Relaxed structures: Pca21 Bi2MoO6(110) on F-43m BeTe(100)

1 cell of Bi2MoO6(110) on 6 of BeTe(100), with [001] along [001]; the film is strained by +3.1% and −0.9% in the plane and +0.2% along its normal. The learned potential PET-MAD placed the film on the substrate, for up to three pairs of terminations. DFT then relaxed up to 6 Å on each side of the interface, with the rest of the substrate held and the rest of the film rigid, and the same atoms of each slab alone.

The interface (42 Be, 32 Bi, 16 Mo, 96 O and 42 Te atoms), relaxed in r2SCAN+rVV10:
228
Lattice="3.9915 3.9915 0 -11.9745 11.9745 0 0 0 53.76" pbc="T T F"
Te -1.991 3.789 7.029
Te 1.998 4.192 7.032
Te -5.982 7.781 7.029
Te -1.994 8.183 7.032
Te -9.974 11.772 7.029
Te -5.985 12.175 7.032
Be -1.915 5.987 7.275
Be -5.907 9.978 7.275
Be -9.898 13.97 7.275
Be 0.003 0.01 8.494
Be -3.988 4.002 8.494
Be 0.004 3.984 8.497
Be -7.98 7.993 8.494
Be -3.988 7.975 8.497
Be -7.98 11.967 8.497
Te -0.015 5.99 9.943
Te -4.006 9.981 9.943
Te -7.998 13.973 9.943
Te 0.015 1.995 9.953
Te -3.977 5.987 9.953
Te -7.968 9.978 9.953
Be -1.996 1.996 11.35
Be 1.996 1.996 11.35
Be -5.987 5.987 11.35
Be -1.996 5.987 11.35
Be -9.979 9.979 11.35
Be -5.987 9.979 11.35
Te -1.996 3.991 12.761
Te 1.996 3.991 12.761
Te -5.987 7.983 12.761
Te -1.996 7.983 12.761
Te -9.979 11.975 12.761
Te -5.987 11.975 12.761
Be 0 0 14.172
Be -3.991 3.991 14.172
Be 0 3.991 14.172
Be -7.983 7.983 14.172
Be -3.992 7.983 14.172
Be -7.983 11.975 14.172
Te 0 1.996 15.583
Te -3.992 5.987 15.583
Te 0 5.987 15.583
Te -7.983 9.979 15.583
Te -3.991 9.979 15.583
Te -7.983 13.97 15.583
Be -1.996 1.996 16.995
Be 1.996 1.996 16.995
Be -5.987 5.987 16.995
Be -1.996 5.987 16.995
Be -9.979 9.979 16.995
Be -5.987 9.979 16.995
Te -1.996 3.991 18.406
Te 1.996 3.991 18.406
Te -5.987 7.983 18.406
Te -1.996 7.983 18.406
Te -9.979 11.975 18.406
Te -5.987 11.975 18.406
Be -0.005 3.965 19.819
Be -7.98 7.99 19.817
Be -4.006 8.004 19.795
Be -0.006 7.98 19.802
Be -11.961 11.973 19.842
Be -7.973 11.999 19.838
Te -4.079 6.017 21.18
Te -0.037 5.982 21.184
Te -7.934 9.982 21.212
Te -4 9.971 21.227
Te 0.039 1.987 21.26
Te -7.945 13.985 21.285
Be -2.083 6.051 22.523
Be 1.974 5.887 22.595
Be -9.877 9.989 22.674
Be -5.969 9.962 22.693
Be -2.037 10.005 22.69
Be 2.033 2.094 22.753
Te -2.183 4.021 23.77
Te -5.737 11.959 24.045
Te -6.128 7.962 24.139
Te -2.376 7.979 24.065
Te -9.726 11.964 24.096
Te 2.064 4.06 24.161
Be -0.177 4.343 25.035
Be -7.696 11.514 25.548
O -0.312 5.718 25.937
Bi -0.288 7.96 26.075
O -7.543 10.021 26.099
O -0.517 3.315 26.273
Be -4.73 8.083 26.255
Bi -6.429 14.403 26.746
O -4.991 9.448 26.983
O -7.4 12.169 26.986
O -4.558 6.828 27.126
O -10.497 12.532 27.399
Mo -0.438 4.592 27.52
O -2.172 8.438 27.487
Mo -6.448 10.468 27.514
O -8.434 14.63 27.458
Bi -2.64 10.409 28.082
Bi -0.554 0.691 28.277
O -1.999 4.558 28.32
O 0.146 6.403 28.309
O 0.827 3.835 28.491
O -5.453 11.666 28.611
O -7.242 9.597 28.811
Bi -3.191 6.993 28.922
O -9.772 10.419 28.945
Bi -9.013 13.016 28.867
O -4.171 4.622 29.835
O -5.303 7.096 29.805
O -3.274 9.096 29.829
O 0.953 1.219 29.909
Mo 0.754 7.078 29.902
O -1.545 2.447 29.97
O 2.929 3.264 29.99
Mo -5.175 13.019 29.999
Bi 0.675 3.188 30.81
O -7.817 8.127 30.86
O -6.653 12.508 30.877
O -0.101 6.055 31.043
Bi -5.529 9.119 30.974
O -8.734 10.552 31.4
Bi -1.803 9.362 31.473
O -2.353 4.247 31.618
O -2.528 7.041 31.553
Bi -7.735 15.449 31.743
O -8.69 13.267 32.255
O 0.256 1.753 32.448
O -3.774 9.648 32.461
O 2.213 3.778 32.563
Mo -1.857 5.653 32.562
O -5.798 7.682 32.574
Mo -7.847 11.648 32.551
O -6.271 10.701 32.689
Bi -4.044 11.653 33.291
O -0.375 4.933 33.407
Bi 1.918 5.765 33.514
O -0.918 7.511 33.528
O -6.48 13.107 33.698
O -2.995 5.61 33.914
Bi 1.644 2.035 34.106
O -8.563 11.205 34.111
O -11.144 11.738 34.234
Bi -4.448 8.048 34.329
O -5.378 5.827 34.942
O -4.404 10.292 35.045
O -0.337 2.331 35.057
Mo -0.452 8.238 35.076
Mo -6.44 14.238 35.062
O 1.632 4.363 35.169
O -6.436 8.327 35.165
O -2.816 3.404 35.341
Bi -0.629 4.331 35.894
O -7.828 13.713 36.008
O -9.06 9.505 36.052
Bi -6.728 10.334 36.123
O -1.412 7.315 36.23
O -9.982 11.871 36.618
Bi -3.006 10.589 36.697
O -3.566 5.471 36.811
O -3.804 8.26 36.762
Bi 2.968 4.707 36.916
O 2.056 2.522 37.451
O -0.973 2.983 37.643
O -5.003 10.878 37.656
Mo -9.077 12.877 37.747
O 0.983 5.007 37.759
Mo -3.087 6.882 37.757
O -7.027 8.912 37.769
O -7.5 11.93 37.884
Bi -5.273 12.882 38.486
O -1.605 6.162 38.603
Bi 0.688 6.995 38.709
O -2.148 8.74 38.723
O -7.709 14.337 38.893
O -4.224 6.84 39.109
Bi 0.414 3.265 39.302
O -9.792 12.434 39.306
O -0.399 0.993 39.429
Bi -5.677 9.278 39.524
O -6.607 7.057 40.137
O -5.633 11.521 40.24
O -1.567 3.561 40.253
Mo -1.682 9.467 40.271
Mo -7.67 15.467 40.258
O 0.402 5.592 40.364
O -7.666 9.557 40.361
O -4.045 4.633 40.536
Bi -1.859 5.56 41.09
O 2.917 2.967 41.203
O -10.289 10.735 41.247
Bi -7.932 11.499 41.325
O -2.601 8.597 41.494
O 0.71 1.192 41.799
O -5.063 9.526 41.805
Bi -4.252 11.785 41.927
O -4.706 6.763 41.979
Bi 1.755 5.993 42.115
O 0.951 3.743 42.824
O -2.2 4.206 42.848
Mo 1.74 2.103 42.892
Mo -4.467 8.223 42.938
O -8.692 13.116 42.876
O -0.227 6.235 42.982
O -8.239 10.135 43.044
O -6.208 11.984 43.029
O -3.677 10.135 43.806
Bi -6.634 14.077 43.762
O -5.82 8.193 44.018
Bi -0.501 8.23 44.011
O -3.093 7.585 44.101
O 3.192 3.328 44.222
O 1.206 1.433 44.511
Bi -0.838 4.664 44.59
O -1.579 2.125 44.704
Bi -7.167 10.685 44.821
O -7.481 12.815 45.341
O -2.887 4.881 45.39
Mo 2.85 4.566 45.492
O -0.982 6.779 45.521
Mo -3.089 10.59 45.462
O -9.294 10.911 45.551
O -5.321 6.127 45.703
O -7.651 8.172 45.931
Bi -3.111 6.884 46.12
O 1.414 3.966 46.248
Bi -9.517 12.883 46.207
O -3.932 9.446 46.459
O 0.123 0.533 46.735

The strained slab of Pca21 Bi2MoO6(110) alone (32 Bi, 16 Mo and 96 O atoms), relaxed in r2SCAN+rVV10:
144
Lattice="3.9915 3.9915 0 -11.9745 11.9745 0 0 0 34.56" pbc="T T F"
O -0.952 5.597 6.957
O -8.013 9.494 7.228
O -1.521 2.889 7.434
Bi -0.58 7.895 7.47
Bi -6.574 14.291 7.55
O -5.277 9.721 7.763
O -7.274 12.078 7.965
O -2.541 8.124 8.139
Mo -0.896 4.313 8.188
Mo -6.845 10.317 8.219
O -10.655 12.42 8.163
O -8.571 14.509 8.28
O -4.622 5.927 8.366
O 0.659 3.857 8.943
Bi -2.765 10.252 8.868
Bi 3.191 4.587 9.099
O -0.022 6.661 9.188
O -2.112 4.661 9.479
O -9.853 10.305 9.573
O -5.254 11.566 9.681
Bi -9.22 12.93 9.678
Bi -3.358 6.782 9.925
O -7.305 9.734 9.878
O -3.314 9.186 10.636
O 0.767 1.214 10.687
O -5.458 7.217 10.654
Mo -5.23 12.936 10.737
O 2.739 3.204 10.82
Mo 0.648 7.184 10.807
O -1.703 2.387 10.851
O -4.279 4.745 10.856
Bi 0.489 3.178 11.578
O -6.691 12.697 11.7
Bi -5.671 9.182 11.752
O -0.258 6.147 11.894
O -7.916 8.369 11.88
O -8.864 10.818 12.215
O -2.695 7.127 12.445
Bi -1.969 9.51 12.362
O -2.406 4.307 12.487
Bi -7.925 15.482 12.598
O -8.825 13.371 13.121
O 0.121 1.857 13.313
O -3.909 9.752 13.326
O 2.077 3.882 13.429
Mo -1.993 5.757 13.427
O -5.933 7.786 13.439
Mo -7.983 11.752 13.417
O -6.406 10.805 13.554
Bi -4.179 11.757 14.156
O -0.511 5.036 14.273
Bi 1.782 5.869 14.379
O -1.053 7.614 14.393
O -6.615 13.211 14.563
O -3.13 5.714 14.78
Bi 1.508 2.139 14.972
O -8.698 11.309 14.976
O -11.28 11.842 15.099
Bi -4.583 8.152 15.194
O -5.513 5.931 15.807
O -0.473 2.435 15.923
Mo -0.588 8.342 15.941
O -4.539 10.396 15.911
Mo -6.576 14.342 15.928
O 1.496 4.466 16.035
O -6.572 8.431 16.031
O -2.951 3.508 16.206
Bi -0.765 4.435 16.76
O -9.195 9.609 16.917
O -7.963 13.816 16.873
Bi -6.864 10.437 16.989
O -1.548 7.419 17.095
O -10.118 11.975 17.484
O -3.94 8.363 17.628
Bi -3.141 10.693 17.563
O -3.701 5.575 17.676
Bi 2.833 4.811 17.781
O 1.92 2.626 18.316
O -1.109 3.086 18.508
O -5.138 10.981 18.522
O 0.848 5.111 18.624
Mo -3.222 6.986 18.622
O -7.163 9.016 18.634
Mo -9.212 12.981 18.612
O -7.636 12.034 18.75
Bi -5.408 12.986 19.352
O -1.74 6.266 19.468
Bi 0.553 7.099 19.575
O -2.283 8.844 19.588
O -7.845 14.441 19.759
O -4.36 6.944 19.975
Bi 0.279 3.369 20.167
O -9.927 12.538 20.172
O -0.534 1.097 20.295
Bi -5.812 9.381 20.389
O -6.743 7.161 21.002
O -1.702 3.664 21.118
Mo -1.817 9.571 21.137
O -5.768 11.625 21.106
Mo -7.805 15.571 21.123
O 0.267 5.696 21.23
O -7.801 9.66 21.226
O -4.18 4.737 21.401
Bi -1.994 5.664 21.955
O 2.781 3.071 22.069
O -10.424 10.839 22.112
Bi -8.067 11.603 22.191
O -2.736 8.701 22.359
O 0.575 1.296 22.665
O -5.198 9.63 22.671
O -4.841 6.867 22.844
Bi -4.387 11.888 22.793
Bi 1.619 6.097 22.98
O 0.816 3.847 23.689
O -2.335 4.31 23.713
O -8.828 13.22 23.741
Mo 1.605 2.206 23.757
O -0.363 6.339 23.847
Mo -4.602 8.327 23.803
O -8.374 10.238 23.91
O -6.344 12.088 23.894
Bi -6.77 14.181 24.628
O -3.812 10.239 24.672
O -5.955 8.297 24.883
Bi -0.637 8.334 24.876
O -3.228 7.689 24.967
O 3.056 3.431 25.087
O 1.071 1.537 25.376
Bi -0.974 4.768 25.455
O -1.715 2.229 25.57
Bi -7.302 10.789 25.686
O -7.616 12.918 26.206
O -3.022 4.985 26.255
Mo -3.224 10.694 26.327
Mo 2.715 4.67 26.357
O -1.117 6.883 26.386
O -9.43 11.015 26.416
O -5.456 6.231 26.568
O -7.787 8.276 26.796
Bi -3.246 6.987 26.985
O 1.279 4.07 27.113
Bi -9.652 12.987 27.072
O -4.068 9.55 27.325
O -0.012 0.637 27.601

The interface (42 Be, 32 Bi, 16 Mo, 96 O and 42 Te atoms), relaxed in r2SCAN+rVV10:
228
Lattice="3.9915 3.9915 0 -11.9745 11.9745 0 0 0 53.76" pbc="T T F"
Te -1.991 3.789 6.863
Te 1.998 4.192 6.865
Te -5.982 7.781 6.863
Te -1.994 8.183 6.865
Te -9.974 11.772 6.863
Te -5.985 12.175 6.865
Be -1.915 5.987 7.108
Be -5.907 9.978 7.108
Be -9.898 13.97 7.108
Be 0.003 0.01 8.328
Be -3.988 4.002 8.328
Be 0.004 3.984 8.33
Be -7.98 7.993 8.328
Be -3.988 7.975 8.33
Be -7.98 11.967 8.33
Te 0.015 1.995 9.786
Te -3.977 5.987 9.786
Te -0.015 5.99 9.777
Te -7.968 9.978 9.786
Te -4.006 9.981 9.777
Te -7.998 13.973 9.777
Be -1.996 1.996 11.183
Be 1.996 1.996 11.183
Be -5.987 5.987 11.183
Be -1.996 5.987 11.183
Be -9.979 9.979 11.183
Be -5.987 9.979 11.183
Te -1.996 3.991 12.594
Te 1.996 3.991 12.594
Te -5.987 7.983 12.594
Te -1.996 7.983 12.594
Te -9.979 11.975 12.594
Te -5.987 11.975 12.594
Be 0 0 14.006
Be -3.991 3.991 14.006
Be 0 3.991 14.006
Be -7.983 7.983 14.006
Be -3.992 7.983 14.006
Be -7.983 11.975 14.006
Te 0 1.996 15.417
Te -3.992 5.987 15.417
Te 0 5.987 15.417
Te -7.983 9.979 15.417
Te -3.991 9.979 15.417
Te -7.983 13.97 15.417
Be -1.996 1.996 16.828
Be 1.996 1.996 16.828
Be -5.987 5.987 16.828
Be -1.996 5.987 16.828
Be -9.979 9.979 16.828
Be -5.987 9.979 16.828
Te -1.996 3.991 18.239
Te 1.996 3.991 18.239
Te -5.987 7.983 18.239
Te -1.996 7.983 18.239
Te -9.979 11.975 18.239
Te -5.987 11.975 18.239
Be -3.986 3.986 19.641
Be 0.004 3.982 19.64
Be -3.997 8.011 19.645
Be -7.98 7.989 19.657
Be -7.993 11.941 19.664
Be -7.974 15.956 19.663
Te -3.944 6.002 21.014
Te 0.015 5.972 21.045
Te 0.001 2.002 21.062
Te -8.003 9.955 21.111
Te -4.037 10.004 21.064
Te -7.955 13.932 21.068
Be -5.95 6.023 22.348
Be 2.021 2.046 22.437
Be -1.96 5.889 22.45
Be -2.013 2.025 22.483
Be -6.036 10.047 22.586
Be -6.008 13.793 22.573
Te -6.109 7.921 23.805
Te -1.893 8.017 23.792
Te -9.888 11.927 23.779
Te -2.152 4.002 23.944
Te 2.135 4.011 23.875
Te -5.997 11.945 24.227
Be -4.021 8.611 24.564
Be -0.022 3.464 24.681
Be -8.12 11.913 25.46
O -3.905 9.429 25.857
O 0.004 2.664 25.998
Bi -5.208 5.612 26.416
Bi -11.281 11.793 26.447
O -6.619 9.198 26.589
O -8.766 11.796 26.849
O 0.619 5.21 26.941
O 2.559 2.757 27.062
O -6.853 13.851 27.234
Mo 0.946 3.542 27.289
O -3.206 5.656 27.315
O -1.04 7.704 27.31
Mo -5.08 9.514 27.263
Bi -2.94 3.531 27.961
Bi -8.839 9.412 28.119
O -5.383 11.02 28.183
O -4.791 8.057 28.253
O -2.841 10.095 28.299
Bi -8.456 13.059 28.637
O 0.054 3.009 28.716
O -10.907 12.477 28.678
O 2.307 4.624 28.889
Bi -2.508 6.965 28.937
O -8.238 11.03 29.615
O -2.104 4.925 29.743
Mo -6.174 6.946 29.746
O -0.106 6.968 29.735
O -7.026 8.595 29.658
O -4.612 6.008 29.805
O -6.226 12.983 29.834
Mo -0.275 1.012 29.869
Bi -6.279 10.71 30.585
O 1.593 1.822 30.842
Bi -0.145 4.683 30.819
O -0.995 2.356 30.885
O -4.889 8.231 31.08
O -3.019 10.231 31.126
O -8.255 15.66 31.053
Bi -3.838 4.38 31.398
O -2.15 7.668 31.525
Bi -9.908 10.27 31.64
O -8.072 13.339 32.243
O -7.599 10.322 32.346
O 0.406 6.405 32.358
Mo -3.653 8.285 32.363
Mo -9.653 14.274 32.377
O -1.554 4.383 32.47
O -5.572 12.281 32.466
O 1.479 3.927 32.642
Bi -1.586 2.122 33.195
O -4.179 6.898 33.309
Bi -7.558 7.998 33.424
O -4.394 9.658 33.353
O -10.576 13.314 33.531
O -2.028 8.735 33.919
Bi -7.302 11.72 33.998
O -9.632 10.921 34.063
O -8.429 15.151 34.112
Bi -1.21 5.72 34.217
O -3.395 4.807 34.752
O 1.058 5.769 34.944
Mo -5.014 5.649 35.048
O -7.014 9.723 34.957
O -0.909 3.734 35.06
Mo -11.009 11.639 35.058
O -4.988 11.69 35.07
O -5.961 7.226 35.185
Bi -5.009 9.453 35.787
O 0.245 1.147 35.904
Bi 1.078 3.439 36.011
O -9.151 12.578 36.024
O -3.554 7.017 36.194
O -7.06 14.493 36.41
Bi -2.652 3.166 36.603
O -1.465 8.925 36.607
O -0.932 6.344 36.73
Bi -8.614 9.049 36.825
O -6.843 12.11 37.438
O -6.37 9.093 37.541
O 1.635 5.176 37.554
Mo -2.424 7.056 37.559
Mo -8.424 13.044 37.572
O -0.325 3.154 37.666
O -4.343 11.051 37.662
O -9.266 14.672 37.837
Bi -0.356 0.892 38.391
O -2.949 5.668 38.505
O -3.165 8.428 38.548
Bi -6.328 6.768 38.62
O -9.346 12.084 38.726
O -0.799 7.506 39.114
Bi -6.072 10.491 39.194
O -8.402 9.692 39.259
O -7.199 13.922 39.307
Bi 0.02 4.49 39.412
O -2.165 3.577 39.947
O 2.287 4.54 40.139
Mo -3.784 4.42 40.243
O -5.784 8.493 40.153
O 0.32 2.505 40.255
Mo -9.78 10.41 40.253
O -3.758 10.461 40.265
O -4.731 5.996 40.381
Bi -3.78 8.223 40.983
O -7.833 11.307 41.114
O -10.5 11.892 41.099
Bi -9.667 14.184 41.206
O -2.343 5.761 41.616
O -5.796 13.251 41.59
O 0.315 5.071 41.697
Bi -1.435 1.925 41.81
O -0.265 7.677 41.785
Bi -7.377 7.833 42.056
Mo -7.251 11.803 42.709
Mo -1.008 5.704 42.783
O -5.137 7.918 42.778
O 0.896 1.897 42.915
O 2.803 3.917 42.856
O -3.118 9.836 42.902
O -5.603 11.03 42.88
O -8.079 13.421 42.886
Bi -11.033 11.585 43.64
O -1.327 4.252 43.666
O -8.262 10.807 43.724
Bi -5.051 5.583 43.922
O 0.914 6.089 43.894
O -1.598 6.992 44.066
Bi -4.629 9.251 44.478
Bi 1.499 3.132 44.612
O -7.35 8.396 44.594
O -6.396 13.01 44.827
O -4.412 7.2 45.284
O -10.02 13.007 45.269
O -8.366 15.074 45.346
Mo -2.687 3.018 45.416
O -2.521 9.081 45.414
O -3.23 4.783 45.485
Mo -8.655 9.105 45.581
O -1.059 2.683 45.893
Bi -2.432 6.963 46.03
Bi -8.161 13.075 46.219
O -8.323 10.674 46.352
O 0.251 6.252 46.562
O -4.858 12.012 46.876

The strained slab of Pca21 Bi2MoO6(110) alone (32 Bi, 16 Mo and 96 O atoms), relaxed in r2SCAN+rVV10:
144
Lattice="3.9915 3.9915 0 -11.9745 11.9745 0 0 0 34.56" pbc="T T F"
O -3.857 9.595 6.81
O 0.117 2.331 6.951
O -6.585 9.006 7.145
Bi -11.114 11.624 7.433
O 0.496 5.033 7.625
Bi -5.359 5.776 7.555
O 2.654 2.905 7.951
Mo -5.133 9.39 7.988
O -9.003 11.556 8.046
Mo 0.89 3.402 8.071
O -1.148 7.75 8.114
O -6.9 13.639 8.179
O -3.29 5.609 8.257
Bi -3.025 3.485 8.819
O -4.806 7.835 8.933
Bi -8.827 9.428 8.984
O -5.502 10.831 8.997
O -2.778 9.973 9.271
O -11.094 12.457 9.402
O 0.042 2.985 9.625
Bi -8.503 12.991 9.561
O 2.137 4.762 9.819
Bi -2.547 6.941 9.82
O -6.962 8.552 10.511
O -2.118 4.858 10.593
O -0.146 6.961 10.579
O -8.232 10.977 10.578
Mo -0.388 1.065 10.695
Mo -6.134 6.94 10.699
O -6.196 12.943 10.723
O -4.566 6.018 10.762
Bi -6.242 10.724 11.437
Bi -0.157 4.611 11.643
O 1.59 1.769 11.719
O -1.009 2.39 11.792
O 3.66 3.714 11.853
O -4.871 8.241 11.923
O -3.001 10.248 12.067
Bi -3.792 4.338 12.29
O -2.163 7.659 12.405
Bi -9.877 10.261 12.513
O -8.076 13.316 13.116
O 0.402 6.382 13.232
Mo -3.657 8.262 13.237
O -7.603 10.298 13.22
O -1.558 4.359 13.344
O -5.576 12.257 13.34
Mo -9.657 14.25 13.251
O 1.475 3.903 13.515
Bi -1.589 2.098 14.069
O -4.182 6.874 14.183
O -4.398 9.634 14.226
Bi -7.561 7.974 14.298
O -10.579 13.29 14.404
O -2.032 8.711 14.793
O -9.635 10.898 14.937
Bi -7.306 11.696 14.872
O -8.432 15.127 14.986
Bi -1.213 5.696 15.09
O -3.398 4.783 15.625
O 1.054 5.746 15.818
O -7.017 9.699 15.831
O -0.913 3.711 15.933
Mo -5.017 5.625 15.921
Mo -11.013 11.615 15.932
O -4.991 11.666 15.944
O -5.964 7.202 16.059
Bi -5.013 9.429 16.661
O 0.242 1.123 16.777
Bi 1.075 3.416 16.884
O -9.155 12.555 16.898
O -3.558 6.993 17.068
O -7.064 14.469 17.284
Bi -2.655 3.142 17.476
O -1.469 8.901 17.481
O -0.936 6.32 17.604
Bi -8.617 9.025 17.699
O -6.846 12.086 18.311
O 1.632 5.152 18.427
Mo -2.428 7.032 18.432
O -6.374 9.069 18.415
Mo -8.427 13.02 18.446
O -0.328 3.13 18.539
O -4.347 11.028 18.535
O -9.27 14.649 18.711
Bi -0.36 0.869 19.264
O -2.953 5.644 19.378
O -3.168 8.404 19.422
Bi -6.332 6.744 19.493
O -9.35 12.06 19.6
O -0.802 7.482 19.988
O -8.406 9.668 20.132
Bi -6.076 10.467 20.067
O -7.203 13.898 20.181
Bi 0.016 4.466 20.285
O -2.169 3.554 20.821
O 2.283 4.516 21.013
O -5.788 8.47 21.026
O 0.316 2.481 21.129
Mo -3.788 4.396 21.116
Mo -9.783 10.386 21.127
O -3.762 10.437 21.139
O -4.735 5.972 21.254
Bi -3.783 8.2 21.856
O -7.837 11.284 21.987
O -10.503 11.868 21.973
Bi -9.67 14.161 22.079
O -2.347 5.737 22.489
O -5.799 13.227 22.463
O 0.311 5.047 22.571
Bi -1.439 1.901 22.684
O -0.268 7.653 22.658
Bi -7.381 7.809 22.929
Mo -7.255 11.779 23.582
O 2.799 3.893 23.73
Mo -1.012 5.681 23.657
O -5.141 7.894 23.651
O 0.892 1.873 23.789
O -3.122 9.812 23.775
O -5.607 11.006 23.754
O -8.083 13.397 23.76
O -1.33 4.228 24.54
Bi -11.036 11.561 24.514
O -8.266 10.784 24.598
Bi -5.055 5.559 24.796
O 0.911 6.065 24.767
O -1.602 6.969 24.94
Bi -4.633 9.228 25.352
Bi 1.495 3.108 25.485
O -7.354 8.373 25.468
O -6.4 12.986 25.7
O -10.024 12.983 26.142
O -4.416 7.176 26.158
O -8.37 15.05 26.219
Mo -2.69 2.994 26.289
O -2.525 9.057 26.288
O -3.234 4.76 26.359
Mo -8.659 9.081 26.454
O -1.062 2.66 26.766
Bi -2.435 6.939 26.904
Bi -8.165 13.051 27.093
O -8.326 10.65 27.226
O 0.248 6.228 27.436
O -4.862 11.988 27.749
